Relaxed crystal structures

WAl5 (P6322), relaxed in r2SCAN:
{"group": "P6_322", "cell": {"a": 4.869, "c": 8.831}, "sites": [["W", "2c", "1/3", "2/3", 0.25], ["Al", "2b", 0, 0, 0.25], ["Al", "2d", "1/3", "2/3", 0.75], ["Al", "6g", 0.6629, 0, 0]]}

WAl2 (P6222), relaxed in r2SCAN:
{"group": "P6_222", "cell": {"a": 4.834, "c": 6.757}, "sites": [["W", "3d", 0.5, 0, 0.5], ["Al", "6j", 0.1685, 0.337, 0.5]]}

ReAl2 (P6222), no spin, relaxed in r2SCAN:
{"group": "P6_222", "cell": {"a": 4.731, "c": 6.641}, "sites": [["Re", "3d", 0.5, 0, 0.5], ["Al", "6j", 0.1672, 0.3344, 0.5]]}

WAl4 (Im-3m), relaxed in r2SCAN:
{"group": "Im-3m", "cell": {"a": 5.892}, "sites": [["W", "2a", 0, 0, 0], ["Al", "8c", 0.25, 0.25, 0.25]]}

WAl5 (R-3c), relaxed in r2SCAN:
{"group": "R-3c", "cell": {"a": 4.898, "c": 26.219}, "sites": [["W", "6b", 0, 0, 0], ["Al", "12c", 0, 0, 0.1689], ["Al", "18e", 0.3429, 0, 0.25]]}

WAl3 (I4/mmm), relaxed in r2SCAN:
{"group": "I4/mmm", "cell": {"a": 3.809, "c": 8.229}, "sites": [["W", "2a", 0, 0, 0], ["Al", "2b", 0, 0, 0.5], ["Al", "4d", 0, 0.5, 0.25]]}

Li3WAl4 (Im-3m), relaxed in r2SCAN:
{"group": "Im-3m", "cell": {"a": 6.161}, "sites": [["W", "2a", 0, 0, 0], ["Li", "6b", 0, 0.5, 0.5], ["Al", "8c", 0.25, 0.25, 0.25]]}
